Relaxed surfaces of YZrRu2 (P4/mmm)

Miller indices refer to the conventional cell with roughly a = 3.3 Å, c = 6.7 Å. A slab's termination, or an adsorbate's site, needn't be the most stable one. Unless it was free, the lattice is the bulk crystal's, which may come from another functional.

A (001) slab (8 Ru, 4 Y and 4 Zr atoms), relaxed in PBEsol:
16
Lattice="4.6344 0 0 0 4.6344 0 0 0 28.6261" pbc="T T F"
Y 0 0 7.899
Ru 2.317 0 9.503
Ru 0 2.317 9.503
Zr 2.317 2.317 10.867
Zr 0 0 11.076
Ru 2.317 0 12.546
Ru 0 2.317 12.546
Y 2.317 2.317 14.257
Y 0 0 14.369
Ru 2.317 0 16.08
Ru 0 2.317 16.08
Zr 2.317 2.317 17.55
Zr 0 0 17.759
Ru 2.317 0 19.123
Ru 0 2.317 19.123
Y 2.317 2.317 20.727

A (001) slab (4 Ru, 2 Y and 2 Zr atoms), relaxed in PBEsol with the first 4 atoms held:
8
Lattice="3.277 0 0 0 3.277 0 0 0 26.8336" pbc="T T F"
Ru 1.639 1.639 10.728
Y 0 0 12.521
Ru 1.639 1.639 14.313
Zr 0 0 15.852
Ru 1.639 1.639 7.831
Zr 0 0 9.129
Ru 1.639 1.639 17.493
Y 0 0 19.13

A (110) slab (14 Ru, 7 Y and 7 Zr atoms), relaxed in PBEsol:
28
Lattice="4.6344 0 0 0 6.6631 0 0 0 29.2033" pbc="T T F"
Y 0 0 7.415
Ru 2.317 1.853 7.808
Zr 0 3.332 7.799
Ru 2.317 4.81 7.808
Y 2.317 0 9.906
Ru 0 1.764 9.943
Ru 0 4.899 9.943
Zr 2.317 3.332 10.014
Y 0 0 12.267
Ru 2.317 1.781 12.295
Zr 0 3.332 12.299
Ru 2.317 4.882 12.295
Y 2.317 0 14.602
Ru 0 1.786 14.602
Zr 2.317 3.332 14.602
Ru 0 4.877 14.602
Y 0 0 16.936
Ru 2.317 1.781 16.909
Zr 0 3.332 16.904
Ru 2.317 4.882 16.909
Zr 2.317 3.332 19.189
Y 2.317 0 19.297
Ru 0 1.764 19.26
Ru 0 4.899 19.26
Ru 2.317 1.853 21.395
Zr 0 3.332 21.405
Ru 2.317 4.81 21.395
Y 0 0 21.789

A (102) slab (14 Ru, 7 Y and 7 Zr atoms), relaxed in PBEsol:
28
Lattice="3.277 0 0 0 9.3463 0 0 0 29.4952" pbc="T T F"
Y 0 4.788 7.666
Zr 0 0.072 7.808
Ru 1.639 2.156 7.828
Ru 1.639 7.182 7.974
Ru 1.639 0.037 10.022
Y 0 2.471 10.076
Ru 1.639 4.869 10.112
Zr 0 7.108 10.078
Ru 1.639 7.056 12.334
Y 0 0.153 12.411
Zr 0 4.822 12.409
Ru 1.639 2.583 12.509
Zr 0 2.529 14.748
Ru 1.639 4.776 14.654
Y 0 7.202 14.748
Ru 1.639 0.282 14.841
Ru 1.639 2.475 16.986
Zr 0 0.236 17.086
Y 0 4.906 17.084
Ru 1.639 7.349 17.161
Ru 1.639 0.189 19.383
Y 0 2.587 19.42
Zr 0 7.296 19.417
Ru 1.639 5.022 19.474
Ru 1.639 7.222 21.522
Ru 1.639 2.902 21.667
Zr 0 4.986 21.688
Y 0 0.271 21.83

A (103) slab (28 Ru, 14 Y and 14 Zr atoms), relaxed in PBEsol:
56
Lattice="6.5541 0 0 0 11.8763 0 0 0 28.1698" pbc="T T F"
Y 0 0.247 7.794
Ru 1.626 2.463 8.458
Ru 4.928 2.463 8.458
Zr 0 4.577 8.662
Zr 3.277 4.6 8.688
Ru 1.659 6.619 9.098
Ru 4.895 6.619 9.098
Y 3.277 9.31 9.251
Y 0 9.042 9.448
Ru 1.582 11.483 9.993
Ru 4.972 11.483 9.993
Zr 3.277 1.809 10.392
Zr 0 1.906 10.512
Ru 1.639 4.117 10.863
Ru 4.915 4.117 10.863
Y 3.277 6.515 11.348
Y 0 6.44 11.394
Ru 1.646 8.827 11.812
Ru 4.908 8.827 11.812
Zr 0 11.002 12.185
Zr 3.277 10.987 12.178
Ru 1.65 1.351 12.6
Ru 4.904 1.351 12.6
Y 0 3.754 13.241
Y 3.277 3.755 13.178
Ru 1.641 6.125 13.777
Ru 4.913 6.125 13.777
Zr 0 8.321 14.082
Zr 3.277 8.319 14.087
Ru 1.636 10.515 14.393
Ru 4.918 10.515 14.393
Y 3.277 1.01 14.929
Y 0 1.009 14.991
Ru 1.627 3.412 15.57
Ru 4.927 3.412 15.57
Zr 3.277 5.638 15.985
Zr 0 5.653 15.991
Ru 1.631 7.813 16.358
Ru 4.923 7.813 16.358
Y 0 10.125 16.822
Y 3.277 10.2 16.775
Ru 1.638 0.647 17.307
Ru 4.916 0.647 17.307
Zr 3.277 2.857 17.658
Zr 0 2.955 17.778
Ru 1.695 5.157 18.177
Ru 4.859 5.157 18.177
Y 3.277 7.598 18.722
Y 0 7.33 18.919
Ru 1.618 10.021 19.072
Ru 4.936 10.021 19.072
Zr 0 0.164 19.482
Zr 3.277 0.187 19.507
Ru 1.651 2.3 19.712
Ru 4.903 2.3 19.712
Y 3.277 4.516 20.375

A (112) slab (14 Ru, 7 Y and 7 Zr atoms), relaxed in PBEsol:
28
Lattice="4.6344 0 0 0 8.1163 0 0 0 28.4715" pbc="T T F"
Ru 0 0.208 8.044
Y 0 5.577 8.39
Zr 2.317 1.365 8.673
Ru 0 2.698 9.464
Ru 2.317 6.946 9.546
Y 2.317 4.193 10.352
Zr 0 0.077 10.525
Ru 2.317 1.376 11.329
Ru 0 5.609 11.383
Y 0 2.859 12.312
Zr 2.317 6.854 12.344
Ru 0 0.016 13.254
Ru 2.317 4.304 13.325
Y 2.317 1.501 14.236
Zr 0 5.559 14.236
Ru 2.317 6.813 15.147
Ru 0 2.985 15.217
Zr 2.317 4.263 16.128
Y 0 0.142 16.159
Ru 2.317 1.625 17.142
Ru 0 5.508 17.088
Zr 0 2.924 17.947
Y 2.317 6.925 18.119
Ru 2.317 4.171 18.925
Ru 0 0.303 19.007
Zr 2.317 1.636 19.798
Y 0 5.54 20.082
Ru 0 2.793 20.428

A (212) slab (16 Ru, 8 Y and 8 Zr atoms), relaxed in PBEsol:
32
Lattice="7.3277 0 0 1.4655 7.2793 0 0 0 24.7924" pbc="T T F"
Y 6.003 1.705 7.667
Ru 0.813 3.924 7.937
Zr 2.909 5.419 7.881
Ru 5.119 6.989 8.052
Y 2.859 2.256 8.827
Ru 5.069 4.194 8.964
Ru 0.687 0.365 9.135
Zr 7.275 5.975 9.088
Ru 5.141 1.052 10.375
Y 7.353 2.956 10.403
Ru 2.228 4.853 10.359
Zr 4.41 6.592 10.454
Y 4.372 3.506 11.647
Ru 2.213 1.618 11.731
Ru 6.605 5.483 11.701
Zr 1.452 7.172 11.721
Zr 4.41 0.5 13.072
Ru 6.584 2.188 13.091
Y 1.49 4.166 13.145
Ru 3.65 6.054 13.061
Zr 1.453 1.08 14.339
Ru 3.634 2.819 14.434
Y 5.837 4.715 14.389
Ru 8.049 6.619 14.417
Ru 3.71 0.027 15.657
Zr 5.915 1.697 15.704
Ru 0.793 3.477 15.828
Y 3.003 5.416 15.966
Ru 0.744 0.683 16.741
Zr 2.953 2.253 16.912
Ru 5.049 3.747 16.855
Y 7.187 5.966 17.125

A (111) slab (28 Ru, 14 Y and 14 Zr atoms), relaxed in PBEsol:
56
Lattice="4.6344 0 0 0 14.109 0 0 0 30.6205" pbc="T T F"
Y 0 14.054 7.661
Ru 2.317 1.614 8.434
Ru 0 9.084 8.531
Zr 0 3.066 8.855
Zr 2.317 10.23 8.902
Ru 2.317 4.45 9.337
Ru 0 11.752 9.361
Y 0 6.407 9.515
Y 2.317 13.343 9.873
Ru 0 0.888 10.404
Ru 2.317 8.009 10.37
Zr 2.317 2.363 10.971
Zr 0 9.446 11.014
Ru 0 3.865 11.387
Ru 2.317 10.902 11.491
Y 2.317 5.574 11.884
Y 0 12.591 12.087
Ru 0 7.209 12.536
Ru 2.317 0.151 12.655
Zr 0 1.629 13.138
Zr 2.317 8.653 13.136
Ru 2.317 3.099 13.612
Ru 0 10.12 13.697
Y 0 4.802 14.137
Y 2.317 11.804 14.279
Ru 2.317 6.468 14.756
Ru 0 13.503 14.838
Zr 2.317 0.863 15.31
Zr 0 7.918 15.31
Ru 0 2.332 15.783
Ru 2.317 9.368 15.864
Y 2.317 4.032 16.341
Y 0 11.033 16.484
Ru 0 5.716 16.924
Ru 2.317 12.736 17.008
Zr 0 0.097 17.482
Zr 2.317 7.183 17.485
Ru 2.317 1.576 17.966
Ru 0 8.627 18.085
Y 0 3.245 18.534
Y 2.317 10.262 18.737
Ru 2.317 4.934 19.129
Ru 0 11.97 19.234
Zr 0 6.39 19.607
Zr 2.317 13.473 19.649
Ru 0 0.838 20.216
Ru 2.317 7.826 20.25
Y 2.317 2.493 20.747
Y 0 9.429 21.105
Ru 0 4.084 21.26
Ru 2.317 11.386 21.284
Zr 2.317 5.605 21.718
Zr 0 12.77 21.765
Ru 0 6.752 22.09
Ru 2.317 0.112 22.187
Y 0 1.782 22.96

A (210) slab (14 Ru, 7 Y and 7 Zr atoms), relaxed in PBEsol:
28
Lattice="6.6631 0 0 0 7.3277 0 0 0 25.5588" pbc="T T F"
Ru 4.762 6.811 8.009
Y 6.554 1.677 8.261
Zr 3.331 1.442 8.562
Ru 4.805 3.559 9.214
Ru 1.849 3.51 9.274
Y 0.016 5.823 9.63
Zr 3.348 5.832 9.879
Ru 1.757 0.701 10.558
Ru 4.905 0.744 10.594
Y 6.661 2.935 11.32
Zr 3.327 2.91 11.373
Ru 1.765 5.149 12.025
Ru 4.897 5.152 11.993
Y 0 0 12.779
Zr 3.332 0 12.779
Ru 4.898 2.179 13.534
Ru 1.766 2.176 13.565
Y 0.002 4.392 14.239
Zr 3.336 4.418 14.186
Ru 1.758 6.583 14.965
Ru 4.906 6.626 15
Zr 3.315 1.496 15.679
Y 6.647 1.505 15.929
Ru 1.858 3.769 16.344
Ru 4.814 3.817 16.285
Zr 3.333 5.886 16.996
Y 0.109 5.65 17.298
Ru 1.901 0.517 17.55

A (114) slab (16 Ru, 8 Y and 8 Zr atoms), relaxed in PBEsol:
32
Lattice="4.6344 0 0 0 11.4153 0 0 0 24.9736" pbc="T T F"
Y 0 4.049 7.713
Zr 0 9.623 7.91
Ru 0 0.727 8.013
Ru 0 6.884 8.09
Y 2.317 1.911 9.014
Ru 2.317 10.389 9.027
Zr 2.317 7.639 9.088
Ru 2.317 4.86 9.155
Ru 0 8.643 10.379
Ru 0 3.057 10.453
Zr 0 5.822 10.46
Y 0 0.146 10.567
Zr 2.317 3.905 11.736
Ru 2.317 6.731 11.658
Y 2.317 9.653 11.795
Ru 2.317 1.223 11.934
Ru 0 4.8 13.04
Zr 0 2.118 13.237
Y 0 7.785 13.179
Ru 0 10.708 13.316
Y 2.317 5.877 14.407
Zr 2.317 0.201 14.513
Ru 2.317 2.966 14.521
Ru 2.317 8.795 14.595
Ru 0 1.163 15.819
Ru 0 7.049 15.946
Zr 0 9.799 15.886
Y 0 4.112 15.96
Ru 2.317 10.555 16.884
Ru 2.317 5.296 16.961
Zr 2.317 7.815 17.063
Y 2.317 1.974 17.26

A (211) slab (32 Ru, 16 Y and 16 Zr atoms), relaxed in PBEsol:
64
Lattice="7.4253 0 0 -1.6402 13.4653 0 0 0 26.7506" pbc="T T F"
Zr 4.457 1.06 7.922
Y 1.242 2.463 8.22
Ru 0.322 5.222 8.328
Y 4.301 9.145 8.299
Ru 3.317 11.924 8.377
Ru 0.822 13.366 8.83
Ru 5.402 6.611 8.919
Zr 5.856 3.875 9.176
Zr 1.327 10.532 9.178
Ru 6.472 1.211 9.506
Y 2.858 5.256 9.494
Ru 2.017 8.041 9.571
Y 5.766 11.934 9.603
Ru 3.711 2.376 10.031
Ru -0.798 9.158 10.117
Zr -0.068 6.479 10.546
Zr 2.787 13.095 10.671
Ru 0.571 3.719 10.833
Ru 3.477 10.442 10.9
Y 1.433 0.963 11.245
Y 4.335 7.696 11.249
Ru 5.192 4.938 11.527
Ru 0.659 11.647 11.576
Zr 5.873 2.262 11.962
Zr 1.349 9.009 11.974
Ru 2.039 6.293 12.284
Ru 4.922 13.026 12.345
Y 2.887 3.583 12.555
Y 5.777 10.305 12.608
Ru 3.765 0.773 13.035
Ru -0.751 7.512 13.013
Zr -0.09 4.849 13.305
Zr 2.788 11.537 13.445
Ru 0.574 2.148 13.715
Ru 3.449 8.874 13.738
Y 4.347 6.081 14.142
Y -0.189 12.803 14.195
Ru 5.202 3.36 14.405
Ru 0.66 10.093 14.466
Zr 5.891 0.659 14.788
Zr 1.349 7.378 14.776
Ru 2.04 4.739 15.175
Ru 4.932 11.448 15.224
Y 2.905 1.958 15.506
Y 5.789 8.69 15.501
Ru 6.646 5.944 15.851
Ru 2.127 12.668 15.918
Zr -0.089 3.292 16.079
Zr 2.767 9.908 16.205
Ru 3.497 7.229 16.634
Ru 0.628 0.546 16.72
Y 4.358 4.453 17.148
Ru 5.292 1.71 17.245
Ru 0.682 8.345 17.18
Y -0.159 11.131 17.257
Zr 1.372 5.855 17.572
Zr 4.268 12.511 17.575
Ru 4.722 9.775 17.832
Ru 1.877 3.021 17.921
Ru 6.807 4.462 18.373
Ru 2.377 11.164 18.422
Y 3.097 0.459 18.53
Y 5.822 7.241 18.452
Zr -0.118 1.861 18.828

A (113) slab (28 Ru, 14 Y and 14 Zr atoms), relaxed in PBEsol:
56
Lattice="9.2689 0 0 2.3172 9.6292 0 0 0 26.524" pbc="T T F"
Zr 9.276 2.339 7.952
Y 6.987 6.445 8.358
Y 2.276 6.486 8.377
Ru 2.313 9.359 8.415
Ru 6.959 9.07 8.465
Ru 2.124 3.27 8.931
Ru 7.148 3.271 8.941
Zr 2.363 0.584 9.301
Zr 6.906 0.616 9.314
Ru 4.632 7.474 9.716
Ru 9.277 7.545 9.743
Y 4.63 4.541 9.911
Y 9.269 4.714 10.071
Ru 4.637 1.688 10.392
Ru 9.268 1.751 10.485
Zr 2.323 8.603 10.883
Zr 6.948 8.555 10.925
Ru 2.336 5.871 11.252
Ru 6.931 5.862 11.295
Y 2.322 2.952 11.65
Y 6.947 2.973 11.677
Ru 2.318 0.018 11.968
Ru 6.95 0.034 11.988
Zr 4.63 6.866 12.41
Zr 9.273 6.921 12.482
Ru 4.629 4.203 12.876
Ru 9.271 4.21 12.94
Y 4.634 1.265 13.262
Y 9.269 1.265 13.262
Ru 2.315 7.949 13.584
Ru 6.957 7.956 13.648
Zr 2.313 5.238 14.042
Zr 6.956 5.293 14.114
Ru 2.318 2.496 14.536
Ru 6.951 2.512 14.556
Y 4.639 9.185 14.847
Y 9.264 9.207 14.874
Ru 4.655 6.297 15.229
Ru 9.25 6.288 15.272
Zr 4.638 3.604 15.599
Zr 9.263 3.556 15.641
Ru 9.27 0.778 16.039
Ru 4.632 0.842 16.132
Y 2.318 7.445 16.453
Y 6.956 7.618 16.613
Ru 2.309 4.614 16.781
Ru 6.954 4.685 16.808
Zr 2.363 1.914 17.21
Zr 6.906 1.946 17.223
Ru 4.438 8.888 17.583
Ru 9.462 8.889 17.593
Ru 9.273 2.8 18.109
Ru 4.628 3.089 18.059
Y 9.31 5.673 18.147
Y 4.599 5.714 18.166
Zr 9.262 0.19 18.572
